Relaxed structures: I-42d CuGaS2(110) on F-43m ZnTe(110)

2 cells of CuGaS2(110) on 3 of ZnTe(110), with [1-10] along [1-1-2]; the film is strained by +0.7% and −0.7% in the plane and −0.1% along its normal. The learned potential PET-MAD placed the film on the substrate, for up to three pairs of terminations. DFT then relaxed up to 6 Å on each side of the interface, with the rest of the substrate held and the rest of the film rigid, and the same atoms of each slab alone.

The interface (24 Cu, 24 Ga, 48 S, 27 Te and 27 Zn atoms), relaxed in r2SCAN+rVV10:
150
Lattice="4.303 6.0853 0 -8.606 6.0853 0 0 0 53.76" pbc="T T F"
Te -2.155 4.4 6.503
Te 2.148 4.4 6.503
Te -2.155 10.485 6.503
Zn -4.308 5.62 7.231
Zn -0.005 5.62 7.231
Zn -4.308 11.705 7.231
Zn -2.153 3.059 8.764
Zn 2.15 3.059 8.764
Zn -2.153 9.144 8.764
Te -0.003 1.528 8.869
Te -4.306 7.613 8.869
Te -0.003 7.614 8.869
Te -2.151 4.547 10.972
Te 2.152 4.547 10.972
Zn -4.302 6.075 11.016
Zn 0.001 6.075 11.016
Te -2.151 10.633 10.972
Zn -4.302 12.16 11.016
Te 0 1.521 13.138
Zn -2.151 3.043 13.138
Zn 2.151 3.043 13.138
Te -4.303 7.607 13.138
Te 0 7.607 13.138
Zn -2.151 9.128 13.138
Zn 0 0 15.29
Te -6.454 4.564 15.29
Te -2.151 4.564 15.29
Te 2.151 4.564 15.29
Zn -4.303 6.085 15.29
Zn 0 6.085 15.29
Te 0 1.521 17.441
Zn -2.151 3.043 17.441
Zn 2.151 3.043 17.441
Te -4.303 7.607 17.441
Te 0 7.607 17.441
Zn -2.151 9.128 17.441
Te -6.459 4.616 19.483
Zn -0.027 0.047 19.619
Te -2.156 4.553 19.62
Te 2.154 4.56 19.617
Zn -4.296 6.085 19.587
Zn 0.013 6.08 19.616
Zn -2.027 9.09 21.511
Te -4.25 7.681 21.666
Te -0.061 1.613 21.78
Zn -2.276 3.122 21.844
Zn -6.425 9.088 21.755
Te 0.045 7.482 21.864
Zn -4.195 11.722 23.331
Te -6.28 4.461 23.582
Te -2.379 4.812 23.929
Zn -4.556 6.343 23.884
Te 2.265 4.362 24.055
Zn 0.124 6.043 24.185
S 1.327 7.197 25.98
S -5.187 7.093 26.062
Ga -2.826 3.372 26.221
Ga -5.274 9.328 26.357
S -0.63 3.917 26.514
S -3.155 10.091 26.505
Cu -7.031 6.184 26.827
Cu -0.419 6.155 26.822
Cu -4.242 6.314 28.028
Cu 2.129 6.311 27.995
S -4.113 4.027 28.06
S -2.008 6.994 28.187
Ga -1.965 9.284 28.216
S 0.085 0.908 28.27
S 2.338 4.021 28.263
Ga 0.233 3.173 28.415
Cu -3.125 3.235 29.984
S -5.209 7.007 30.032
S 1.224 7.026 30.037
Ga -7.367 6.214 30.095
Ga -0.926 6.253 30.081
Cu -5.166 9.293 30.093
S -3.017 10.028 30.119
S -0.965 3.975 30.165
Cu 0.172 3.217 31.947
S -4.128 3.975 31.944
S 2.326 3.975 31.944
Ga -4.136 6.262 31.949
Ga 2.319 6.262 31.949
Cu -1.979 9.302 31.947
S 0.175 0.934 31.952
S -1.976 7.02 31.952
Ga -3.06 3.219 33.822
S -0.901 3.976 33.819
Cu -7.36 6.258 33.82
Cu -0.905 6.258 33.82
S -5.205 7.017 33.826
S 1.249 7.018 33.826
Ga -5.212 9.305 33.822
S -3.052 10.061 33.819
S 0.175 0.932 35.691
Ga 0.167 3.22 35.696
S -4.128 3.977 35.699
S 2.326 3.977 35.699
Cu -4.131 6.26 35.695
Cu 2.324 6.26 35.695
S -1.977 7.018 35.691
Ga -1.984 9.305 35.696
Cu -3.057 3.216 37.567
S -0.902 3.975 37.573
Ga -7.363 6.262 37.569
Ga -0.909 6.262 37.569
S -5.204 7.018 37.566
S 1.251 7.018 37.566
Cu -5.208 9.301 37.567
S -3.054 10.06 37.573
S 0.175 0.934 39.447
Cu 0.172 3.217 39.442
S -4.128 3.975 39.439
S 2.326 3.975 39.439
Ga -4.136 6.262 39.443
Ga 2.319 6.262 39.443
S -1.976 7.02 39.447
Cu -1.979 9.302 39.442
Ga -3.06 3.219 41.317
S -0.901 3.976 41.313
Cu -7.36 6.258 41.315
Cu -0.905 6.258 41.315
S -5.205 7.017 41.321
S 1.249 7.018 41.321
Ga -5.212 9.305 41.317
S -3.052 10.061 41.313
S 0.194 0.924 43.179
Ga 0.147 3.208 43.189
S -4.145 3.975 43.203
S 2.309 3.975 43.203
Cu -4.114 6.264 43.202
Cu 2.34 6.264 43.202
S -1.958 7.009 43.179
Ga -2.004 9.293 43.189
S -0.962 3.978 45.033
S -3.114 10.064 45.033
Ga -7.295 6.264 45.059
Ga -0.841 6.264 45.059
S -5.18 7.106 45.059
S 1.275 7.106 45.059
Cu -3.226 3.394 45.241
Cu -5.377 9.479 45.241
Cu 0.512 3.042 46.402
Ga -3.831 5.892 46.405
Ga 2.623 5.892 46.405
Cu -1.639 9.127 46.402
S 0.228 0.871 46.926
S -1.923 6.956 46.926
S -4.125 3.93 47.262
S 2.33 3.93 47.262

The strained slab of I-42d CuGaS2(110) alone (24 Cu, 24 Ga and 48 S atoms), relaxed in r2SCAN+rVV10:
96
Lattice="4.303 6.0853 0 -8.606 6.0853 0 0 0 34.56" pbc="T T F"
S -5.201 6.966 6.658
S 1.254 6.966 6.658
S -0.859 3.929 6.967
S -3.011 10.014 6.967
Ga -2.772 2.862 7.488
Cu -7.03 6.098 7.488
Cu -0.576 6.098 7.489
Ga -4.924 8.947 7.488
Cu -4.278 6.416 8.663
Cu 2.177 6.416 8.663
Ga 0.222 3.231 8.838
Ga -1.929 9.316 8.837
S 0.115 0.94 8.88
S -4.109 4.068 8.851
S 2.345 4.068 8.851
S -2.037 7.026 8.88
Cu -3.043 3.23 10.706
S -0.883 3.966 10.728
Ga -7.377 6.249 10.729
Ga -0.923 6.249 10.729
S -5.219 7.022 10.707
S 1.236 7.022 10.707
Cu -5.195 9.315 10.706
S -3.035 10.052 10.728
S 0.175 0.937 12.598
Cu 0.173 3.22 12.593
S -4.128 3.978 12.59
S 2.326 3.978 12.59
Ga -4.136 6.265 12.595
Ga 2.319 6.265 12.595
S -1.976 7.022 12.598
Cu -1.979 9.305 12.593
Ga -3.06 3.222 14.468
S -0.901 3.978 14.464
Cu -7.359 6.261 14.466
Cu -0.905 6.261 14.466
S -5.205 7.02 14.472
S 1.25 7.02 14.472
Ga -5.212 9.307 14.468
S -3.052 10.064 14.464
S 0.175 0.935 16.337
Ga 0.167 3.222 16.342
S -4.128 3.979 16.345
S 2.327 3.979 16.345
Cu -4.13 6.262 16.341
Cu 2.324 6.262 16.341
S -1.977 7.02 16.337
Ga -1.984 9.308 16.342
Cu -3.056 3.218 18.213
S -0.902 3.977 18.219
Ga -7.363 6.265 18.215
Ga -0.909 6.265 18.215
S -5.204 7.021 18.212
S 1.251 7.021 18.212
Cu -5.208 9.304 18.213
S -3.053 10.063 18.219
S 0.175 0.937 20.093
Cu 0.173 3.22 20.088
S -4.128 3.978 20.085
S 2.326 3.978 20.085
Ga -4.136 6.265 20.089
Ga 2.319 6.265 20.089
S -1.976 7.022 20.093
Cu -1.979 9.305 20.088
Ga -3.06 3.222 21.963
S -0.901 3.978 21.959
Cu -7.359 6.261 21.96
Cu -0.905 6.261 21.96
S -5.205 7.02 21.967
S 1.25 7.02 21.967
Ga -5.212 9.307 21.963
S -3.052 10.064 21.959
S 0.194 0.926 23.825
Ga 0.148 3.21 23.835
S -4.145 3.977 23.849
S 2.31 3.977 23.849
Cu -4.114 6.266 23.848
Cu 2.34 6.266 23.848
S -1.957 7.012 23.825
Ga -2.004 9.295 23.835
S -0.962 3.981 25.679
Ga -7.295 6.266 25.705
Ga -0.84 6.266 25.705
S -5.179 7.108 25.705
S 1.275 7.108 25.705
S -3.114 10.066 25.679
Cu -3.225 3.396 25.887
Cu -5.377 9.481 25.887
Cu 0.513 3.044 27.048
Cu -1.639 9.13 27.048
Ga -3.831 5.894 27.051
Ga 2.623 5.894 27.051
S 0.228 0.873 27.572
S -1.923 6.958 27.572
S -4.124 3.932 27.908
S 2.33 3.932 27.908
